Relaxed structures from a DFT study of the reaction O-H* + GaEt3 → O-GaEt2* + C2H6 (first ligand exchange) on hydroxylated α-Al2O3(0001), with 15.3 bridging OH per nm²

They can include metastable forms and reference structures, such as a clean host or a free molecule. Learned potentials proposed many of the starting structures, and made any amorphous part.

A slab (Al49C4GaH30O84), relaxed in r2SCAN+rVV10 with the first 35 atoms held:
168
Lattice="12.5758 0 0 -6.2879 10.891 0 0 0 25" pbc="T T F"
Al 0.001 0 6
Al 8.085 1.556 6
Al 3.594 3.112 6
Al -0.897 4.668 6
Al 7.187 6.224 6
Al 2.696 7.78 6
Al -1.796 9.335 6
O 11.002 0.59 6.137
O 1.299 1.069 6.137
O 3.871 1.453 6.137
O 6.511 2.146 6.137
O 9.383 2.625 6.137
O -0.621 3.009 6.137
O 2.019 3.702 6.137
O 4.892 4.181 6.137
O 7.464 4.565 6.137
O -2.472 5.258 6.137
O 0.401 5.737 6.137
O 2.972 6.121 6.137
O 5.612 6.814 6.137
O -4.091 7.293 6.137
O -1.519 7.677 6.137
O 1.121 8.369 6.137
O 3.994 8.848 6.137
O 6.565 9.233 6.137
O -3.37 9.925 6.137
O -0.498 10.404 6.137
O 2.074 10.789 6.137
Al 5.391 1.038 7.002
Al 0.899 2.594 7.002
Al 8.984 4.149 7.002
Al 4.492 5.705 7.002
Al 0.001 7.261 7.002
Al -4.491 8.817 7.002
Al 3.594 10.373 7.002
Al 2.696 0.518 7.28
Al 10.779 2.074 7.281
Al 6.29 3.63 7.278
Al 1.797 5.19 7.281
Al -2.693 6.743 7.281
Al 5.389 8.298 7.28
Al 0.9 9.853 7.282
O 4.272 0.068 8.284
O 6.787 0.559 8.279
O 9.598 0.933 8.279
O -0.217 1.624 8.286
O 2.295 2.116 8.282
O 5.104 2.486 8.277
O 7.871 3.174 8.281
O 10.388 3.665 8.282
O 0.612 4.042 8.282
O 3.374 4.732 8.276
O 5.893 5.225 8.272
O 8.703 5.597 8.276
O -1.113 6.29 8.282
O 1.399 6.784 8.281
O 4.211 7.158 8.275
O 6.972 7.844 8.279
O -3.094 8.34 8.276
O -0.285 8.715 8.276
O 2.48 9.402 8.28
O 4.992 9.895 8.277
O -4.777 10.27 8.28
Al 3.595 3.116 9.138
Al 7.192 6.219 9.148
Al 6.284 10.889 9.149
Al 8.086 1.55 9.153
Al -0.898 4.671 9.151
Al 2.701 7.785 9.167
Al -1.795 9.332 9.152
Al 5.385 1.037 9.612
Al 0.896 2.595 9.61
Al 8.984 4.142 9.611
Al 4.498 5.71 9.601
Al 0.003 7.267 9.615
Al -4.497 8.814 9.608
Al 3.585 10.367 9.616
O 4.714 4.068 10.44
O 2.985 6.359 10.437
O 8.357 0.122 10.466
O 11.181 0.475 10.471
O 1.101 0.964 10.473
O 3.851 1.682 10.469
O 6.691 2.033 10.467
O 9.202 2.517 10.473
O -0.6 3.224 10.506
O 2.18 3.603 10.484
O 7.467 4.783 10.459
O -2.281 5.131 10.458
O 0.219 5.617 10.469
O 5.804 6.694 10.46
O 8.302 7.183 10.459
O -1.525 7.905 10.454
O 1.304 8.267 10.462
O 3.803 8.745 10.473
O 6.557 9.448 10.462
O -3.194 9.815 10.465
O -0.694 10.303 10.471
Al 2.678 0.515 11.372
Al 10.781 2.065 11.403
Al 6.293 3.626 11.383
Al 1.831 5.262 11.369
Al -2.691 6.737 11.369
Al 5.38 8.277 11.389
Al 0.896 9.851 11.394
Al 8.061 1.571 11.727
Al 3.584 3.141 11.69
Al -0.904 4.677 11.723
Al 7.171 6.236 11.719
Al -1.829 9.369 11.728
Al 6.242 10.866 11.719
Al 2.651 7.787 11.775
O 3.194 4.657 12.547
O 4.228 7.306 12.549
O 4.035 0.017 12.619
O 6.924 0.448 12.602
O 9.604 1.102 12.575
O 2.372 2.077 12.621
O 5.097 2.652 12.568
O 7.659 3.094 12.625
O -2.017 3.551 12.621
H 8.406 3.716 12.648
O 6.046 5.103 12.602
H 3.911 5.309 12.613
O 8.716 5.76 12.558
O -1.314 6.219 12.565
O 1.577 6.649 12.603
H -0.583 6.863 12.561
O 6.77 7.755 12.622
O -2.951 8.227 12.603
H 7.53 8.36 12.638
O -0.289 8.887 12.56
O 2.261 9.329 12.64
O 5.126 9.75 12.609
O -4.772 10.45 12.555
H 4.794 0.625 12.652
O -0.438 1.484 12.658
H 0.412 1.941 12.673
H 3.018 9.938 12.66
O 0.619 4.367 12.798
H 1.076 3.52 12.928
H 6.432 4.823 13.435
H -2.578 7.952 13.445
H 7.273 0.165 13.45
H 9.759 1.345 13.487
H 2.752 1.783 13.456
H 5.242 2.941 13.469
H -1.646 3.297 13.469
H 8.888 6.009 13.466
H 4.393 7.461 13.479
H -0.09 9.03 13.485
H 5.486 9.467 13.452
H -4.573 10.597 13.479
Ga 1.241 5.81 14.221
H 4.456 5.61 14.655
H -0.905 7.221 14.698
H 2.702 3.873 15.031
C -0.087 6.827 15.301
H 1.169 8.624 15.304
C 2.542 4.888 15.407
C 3.892 5.586 15.59
H 3.773 6.62 15.929
H -0.54 6.159 16.042
C 0.664 7.958 16.015
H 4.522 5.085 16.334
H 2.05 4.791 16.382
H 0.007 8.577 16.635
H 1.444 7.567 16.674

A slab (Al49C4GaH30O84), relaxed in r2SCAN+rVV10 with the first 35 atoms held:
168
Lattice="12.5758 0 0 -6.2879 10.891 0 0 0 25" pbc="T T F"
Al 0.001 0 6
Al 8.085 1.556 6
Al 3.594 3.112 6
Al -0.897 4.668 6
Al 7.187 6.224 6
Al 2.696 7.78 6
Al -1.796 9.335 6
O 11.002 0.59 6.137
O 1.299 1.069 6.137
O 3.871 1.453 6.137
O 6.511 2.146 6.137
O 9.383 2.625 6.137
O -0.621 3.009 6.137
O 2.019 3.702 6.137
O 4.892 4.181 6.137
O 7.464 4.565 6.137
O -2.472 5.258 6.137
O 0.401 5.737 6.137
O 2.972 6.121 6.137
O 5.612 6.814 6.137
O -4.091 7.293 6.137
O -1.519 7.677 6.137
O 1.121 8.369 6.137
O 3.994 8.848 6.137
O 6.565 9.233 6.137
O -3.37 9.925 6.137
O -0.498 10.404 6.137
O 2.074 10.789 6.137
Al 5.391 1.038 7.002
Al 0.899 2.594 7.002
Al 8.984 4.149 7.002
Al 4.492 5.705 7.002
Al 0.001 7.261 7.002
Al -4.491 8.817 7.002
Al 3.594 10.373 7.002
Al 2.695 0.518 7.28
Al 10.779 2.074 7.281
Al 6.29 3.63 7.279
Al 1.796 5.191 7.281
Al -2.694 6.743 7.28
Al 5.389 8.298 7.281
Al 0.9 9.853 7.282
O 4.272 0.068 8.283
O 6.787 0.559 8.279
O 9.598 0.933 8.279
O -0.217 1.623 8.286
O 2.295 2.116 8.282
O 5.103 2.486 8.277
O 7.871 3.174 8.281
O 10.388 3.665 8.281
O 0.612 4.042 8.281
O 3.374 4.733 8.277
O 5.893 5.226 8.272
O 8.703 5.598 8.277
O -1.113 6.29 8.281
O 1.399 6.784 8.281
O 4.211 7.157 8.276
O 6.972 7.843 8.279
O -3.094 8.34 8.276
O -0.285 8.715 8.276
O 2.48 9.402 8.281
O 4.992 9.894 8.277
O -4.777 10.27 8.28
Al 3.594 3.116 9.138
Al 7.191 6.218 9.148
Al 6.284 10.889 9.149
Al 8.087 1.551 9.152
Al -0.897 4.67 9.15
Al 2.7 7.785 9.169
Al -1.795 9.332 9.151
Al 5.385 1.038 9.611
Al 0.896 2.595 9.61
Al 8.984 4.142 9.611
Al 4.496 5.71 9.602
Al 0.003 7.266 9.615
Al -4.497 8.814 9.609
Al 3.586 10.366 9.616
O 4.715 4.067 10.439
O 2.982 6.359 10.441
O 8.357 0.123 10.464
O 11.182 0.474 10.471
O 1.101 0.963 10.473
O 3.852 1.681 10.468
O 6.692 2.034 10.466
O 9.203 2.517 10.472
O -0.601 3.223 10.503
O 2.181 3.602 10.482
O 7.467 4.784 10.46
O -2.281 5.131 10.458
O 0.22 5.616 10.468
O 5.804 6.694 10.461
O 8.302 7.184 10.46
O -1.524 7.906 10.454
O 1.303 8.265 10.465
O 3.801 8.745 10.474
O 6.556 9.447 10.462
O -3.194 9.814 10.465
O -0.694 10.305 10.469
Al 2.679 0.515 11.372
Al 10.782 2.064 11.402
Al 6.294 3.627 11.383
Al 1.83 5.259 11.373
Al -2.689 6.738 11.371
Al 5.377 8.276 11.389
Al 0.898 9.853 11.389
Al 8.062 1.573 11.725
Al 3.587 3.14 11.688
Al -0.903 4.676 11.72
Al 7.172 6.237 11.72
Al -1.828 9.369 11.727
Al 6.242 10.865 11.718
Al 2.644 7.782 11.782
O 3.199 4.658 12.543
O 4.036 0.017 12.619
O 6.927 0.449 12.602
O 9.604 1.103 12.574
O 2.372 2.078 12.62
O 5.098 2.651 12.567
O 7.66 3.096 12.625
O -2.014 3.551 12.622
H 8.406 3.719 12.649
O 6.045 5.104 12.602
H 3.916 5.308 12.614
O 8.717 5.761 12.56
O -1.307 6.22 12.561
O 1.57 6.643 12.619
H -0.576 6.863 12.56
O 4.225 7.307 12.551
O 6.769 7.755 12.622
O -2.942 8.224 12.609
H 7.528 8.361 12.64
O -0.286 8.891 12.557
O 2.26 9.329 12.641
O 5.125 9.749 12.61
O -4.771 10.449 12.555
H 4.794 0.627 12.651
O -0.439 1.481 12.659
H 0.411 1.936 12.68
H 3.02 9.934 12.659
O 0.627 4.352 12.782
H 1.085 3.504 12.901
H 7.29 0.165 13.444
H 6.427 4.825 13.437
H -2.553 7.938 13.441
H 9.76 1.348 13.486
H 2.749 1.783 13.455
H 5.244 2.939 13.468
H -1.64 3.296 13.468
H 8.888 6.016 13.467
H 4.388 7.471 13.479
H -0.081 9.067 13.475
H 5.488 9.466 13.451
H -4.569 10.589 13.478
Ga 1.22 5.777 14.226
H 4.434 5.711 14.689
H -0.661 7.46 14.758
H 2.77 3.882 14.946
H -1.113 5.86 15.27
C -0.281 6.573 15.273
C 2.554 4.86 15.384
C 3.862 5.619 15.616
H 3.686 6.63 15.997
H 2.067 4.678 16.348
H 4.51 5.12 16.345
C 0.118 6.925 16.707
H 0.947 7.639 16.734
H 0.447 6.044 17.262
H -0.706 7.37 17.273

A slab (Al49C4GaH30O84), relaxed in r2SCAN+rVV10 with the first 35 atoms held:
168
Lattice="12.5758 0 0 -6.2879 10.891 0 0 0 25" pbc="T T F"
Al 0.001 0 6
Al 8.085 1.556 6
Al 3.594 3.112 6
Al -0.897 4.668 6
Al 7.187 6.224 6
Al 2.696 7.78 6
Al -1.796 9.335 6
O 11.002 0.59 6.137
O 1.299 1.069 6.137
O 3.871 1.453 6.137
O 6.511 2.146 6.137
O 9.383 2.625 6.137
O -0.621 3.009 6.137
O 2.019 3.702 6.137
O 4.892 4.181 6.137
O 7.464 4.565 6.137
O -2.472 5.258 6.137
O 0.401 5.737 6.137
O 2.972 6.121 6.137
O 5.612 6.814 6.137
O -4.091 7.293 6.137
O -1.519 7.677 6.137
O 1.121 8.369 6.137
O 3.994 8.848 6.137
O 6.565 9.233 6.137
O -3.37 9.925 6.137
O -0.498 10.404 6.137
O 2.074 10.788 6.137
Al 5.39 1.038 7.002
Al 0.899 2.594 7.002
Al 8.984 4.149 7.002
Al 4.492 5.705 7.002
Al 0.001 7.261 7.002
Al -4.49 8.817 7.002
Al 3.594 10.373 7.002
Al 2.695 0.519 7.282
Al 10.78 2.073 7.28
Al 6.289 3.631 7.28
Al 1.798 5.189 7.282
Al -2.695 6.743 7.279
Al 5.39 8.299 7.281
Al 0.9 9.854 7.281
O 4.275 0.067 8.283
O 6.787 0.559 8.278
O 9.598 0.932 8.278
O -0.213 1.621 8.278
O 2.298 2.12 8.286
O 5.107 2.491 8.284
O 7.868 3.176 8.281
O 10.38 3.67 8.273
O 0.619 4.045 8.282
O 3.378 4.73 8.284
O 5.889 5.222 8.28
O 8.697 5.599 8.278
O -1.117 6.289 8.274
O 1.4 6.784 8.278
O 4.207 7.153 8.28
O 6.972 7.845 8.278
O -3.092 8.339 8.277
O -0.284 8.712 8.279
O 2.476 9.4 8.279
O 4.993 9.894 8.275
O -4.773 10.27 8.279
Al -0.901 4.666 9.139
Al 7.187 6.222 9.149
Al 0.001 0 9.15
Al 8.087 1.552 9.151
Al 3.597 3.112 9.154
Al 2.697 7.781 9.164
Al -1.796 9.333 9.153
Al 5.39 1.033 9.612
Al 0.899 2.597 9.616
Al 8.977 4.147 9.61
Al 4.491 5.708 9.61
Al -0.004 7.267 9.606
Al -4.491 8.816 9.61
Al 3.59 10.368 9.611
O -0.632 3.227 10.446
O 0.201 5.635 10.447
O 8.36 0.118 10.462
O 11.188 0.476 10.463
O 1.117 0.969 10.47
O 3.867 1.675 10.466
O 6.694 2.031 10.467
O 9.194 2.517 10.465
O 2.212 3.604 10.498
O 4.696 4.082 10.494
O 7.461 4.785 10.465
O -2.293 5.142 10.462
O 2.97 6.326 10.464
O 5.806 6.701 10.454
O 8.303 7.186 10.465
O -1.522 7.898 10.461
O 1.305 8.245 10.472
O 3.8 8.74 10.455
O 6.567 9.46 10.458
O -3.184 9.809 10.47
O -0.681 10.295 10.468
Al 2.698 0.506 11.39
Al 10.778 2.067 11.382
Al 6.297 3.624 11.385
Al 1.76 5.221 11.368
Al -2.688 6.737 11.388
Al 5.388 8.305 11.369
Al 0.909 9.842 11.387
Al 12.556 0.021 11.725
Al 8.063 1.569 11.724
Al 3.573 3.105 11.729
Al -0.927 4.673 11.701
Al 7.166 6.25 11.718
Al -1.809 9.346 11.725
Al 2.657 7.762 11.761
O 0.628 4.185 12.517
O 4.254 7.332 12.509
O 6.94 0.435 12.611
H 4.835 0.584 12.646
O 9.605 1.097 12.564
O -0.423 1.544 12.623
O 2.459 1.99 12.627
H 0.321 2.17 12.638
O 5.125 2.643 12.561
O 7.661 3.096 12.627
O -2.046 3.55 12.603
O 6.031 5.115 12.608
H 4.089 5.169 12.64
O 8.704 5.764 12.567
O -1.307 6.192 12.619
H -0.544 6.796 12.65
O 6.767 7.769 12.62
O -2.932 8.213 12.613
O -0.265 8.864 12.563
O 2.276 9.313 12.627
O 5.137 9.786 12.599
H 3.041 9.912 12.638
O -4.766 10.433 12.568
O -2.213 10.868 12.628
H 8.417 3.707 12.652
O 1.642 6.592 12.678
H 7.52 8.383 12.651
O 3.268 4.638 12.753
H 7.337 0.144 13.436
H 2.863 1.687 13.444
H -1.66 3.269 13.436
H 0.662 4.46 13.439
H 6.417 4.832 13.441
H 4.456 7.486 13.43
H -2.537 7.93 13.441
H 5.497 9.49 13.439
H 9.782 1.335 13.473
H 5.315 2.843 13.476
H 8.868 6.025 13.473
H -0.083 9.09 13.474
H -4.606 10.68 13.478
Ga 2.368 5.799 14.203
H 1.293 2.751 14.839
H 4.793 6.465 14.927
H 3.473 8.699 14.917
H 0 4.92 15.058
C 1.047 4.848 15.378
C 3.791 6.571 15.358
C 1.416 3.399 15.71
C 3.523 8.023 15.776
H 2.46 3.317 16.029
H 1.095 5.453 16.292
H 3.797 5.938 16.253
H 2.559 8.112 16.286
H 0.802 2.986 16.516
H 4.284 8.405 16.462

A slab (Al49C4GaH30O84), relaxed in r2SCAN+rVV10 with the first 35 atoms held:
168
Lattice="12.5758 0 0 -6.2879 10.891 0 0 0 25" pbc="T T F"
Al 0.001 0 6
Al 8.085 1.556 6
Al 3.594 3.112 6
Al -0.897 4.668 6
Al 7.187 6.224 6
Al 2.696 7.78 6
Al -1.796 9.335 6
O 11.002 0.59 6.137
O 1.299 1.069 6.137
O 3.871 1.453 6.137
O 6.511 2.146 6.137
O 9.383 2.625 6.137
O -0.621 3.009 6.137
O 2.019 3.702 6.137
O 4.892 4.181 6.137
O 7.464 4.565 6.137
O -2.472 5.258 6.137
O 0.401 5.737 6.137
O 2.972 6.121 6.137
O 5.612 6.814 6.137
O -4.091 7.293 6.137
O -1.519 7.677 6.137
O 1.121 8.369 6.137
O 3.994 8.848 6.137
O 6.565 9.233 6.137
O -3.37 9.925 6.137
O -0.498 10.404 6.137
O 2.074 10.789 6.137
Al 5.391 1.038 7.002
Al 0.899 2.594 7.002
Al 8.984 4.149 7.002
Al 4.492 5.705 7.002
Al 0.001 7.261 7.002
Al -4.491 8.817 7.002
Al 3.594 10.373 7.002
Al 2.695 0.52 7.279
Al 10.78 2.075 7.281
Al 6.289 3.632 7.281
Al 1.799 5.19 7.282
Al -2.694 6.741 7.278
Al 5.387 8.298 7.281
Al 0.902 9.853 7.281
O 4.273 0.068 8.29
O 6.787 0.559 8.276
O 9.6 0.933 8.276
O -0.212 1.621 8.281
O 2.3 2.118 8.284
O 5.099 2.485 8.288
O 7.868 3.177 8.275
O 10.383 3.673 8.273
O 0.62 4.044 8.282
O 3.372 4.733 8.28
O 5.888 5.225 8.275
O 8.698 5.601 8.273
O -1.112 6.29 8.278
O 1.401 6.783 8.278
O 4.206 7.154 8.281
O 6.971 7.846 8.279
O -3.09 8.337 8.272
O -0.279 8.713 8.277
O 2.48 9.4 8.28
O 4.994 9.893 8.277
O -4.774 10.271 8.283
Al 8.088 1.555 9.149
Al -0.895 4.67 9.145
Al 7.184 6.218 9.148
Al -1.786 9.323 9.143
Al 3.589 3.123 9.153
Al 2.697 7.778 9.164
Al 6.283 10.889 9.153
Al 5.394 1.042 9.612
Al 0.893 2.608 9.612
Al 8.982 4.152 9.604
Al 4.487 5.715 9.62
Al 0.012 7.254 9.617
Al -4.505 8.804 9.599
Al 3.591 10.369 9.615
O -3.181 9.789 10.45
O 8.361 0.124 10.459
O 11.192 0.481 10.465
O 1.124 0.987 10.474
O 3.844 1.678 10.498
O 6.698 2.04 10.456
O 9.195 2.522 10.455
O -0.633 3.23 10.451
O 2.202 3.576 10.505
O 4.703 4.075 10.454
O 7.468 4.795 10.453
O -2.289 5.154 10.454
O 0.219 5.627 10.469
O 2.965 6.326 10.473
O 5.806 6.712 10.458
O 8.312 7.188 10.454
O -1.51 7.903 10.463
O 1.311 8.253 10.47
O 3.809 8.743 10.464
O 6.577 9.471 10.472
O -0.684 10.303 10.47
Al 2.697 0.46 11.28
Al 10.77 2.075 11.381
Al 6.305 3.652 11.383
Al 1.808 5.174 11.445
Al -2.685 6.749 11.383
Al 5.389 8.297 11.421
Al 0.919 9.848 11.388
Al 12.549 0.026 11.738
Al 8.058 1.584 11.719
Al 3.609 3.171 11.729
Al -0.937 4.689 11.698
Al 7.187 6.261 11.714
Al 2.7 7.782 11.742
Al -1.801 9.357 11.722
O 5.161 2.658 12.52
O 4.063 0.039 12.585
O 6.934 0.449 12.604
H 4.849 0.617 12.561
O 9.598 1.104 12.56
O -0.437 1.554 12.622
O 7.669 3.112 12.614
O 10.506 3.564 12.588
H 8.427 3.72 12.646
O 0.572 4.192 12.566
O 6.03 5.155 12.559
O 8.723 5.779 12.555
O -1.318 6.212 12.621
O 1.542 6.667 12.624
H -0.555 6.814 12.642
O 4.232 7.373 12.609
O 6.8 7.782 12.611
O -2.94 8.246 12.603
H 7.56 8.383 12.638
O -0.274 8.894 12.574
O 2.274 9.318 12.617
O 5.139 9.785 12.598
O -4.733 10.544 12.559
H 0.277 2.211 12.657
O 3.158 4.632 12.69
H 4.416 6.422 12.681
H 3.036 9.92 12.659
O 2.589 2.161 13.028
H 7.317 0.174 13.44
H 3.159 1.463 13.391
H 5.348 2.83 13.443
H -1.707 3.309 13.439
H -2.573 7.957 13.442
H 9.774 1.345 13.469
H 0.628 4.522 13.467
H 6.256 4.935 13.464
H 8.882 5.999 13.472
H 1.928 6.446 13.476
H -0.078 9.113 13.483
H 5.377 9.425 13.456
H -4.593 10.826 13.462
Ga 2.841 3.759 14.308
H 6.342 3.628 14.857
H 0.017 2.546 14.962
H 0.607 5.053 15.101
H 4.511 2.054 15.319
C 4.305 3.113 15.52
C 1.282 4.264 15.457
H 5.488 4.961 15.647
C 5.631 3.877 15.653
C 0.477 3.015 15.836
H 1.121 2.256 16.29
H 1.743 4.688 16.356
H 3.807 3.119 16.496
H -0.316 3.233 16.558
H 6.147 3.626 16.584
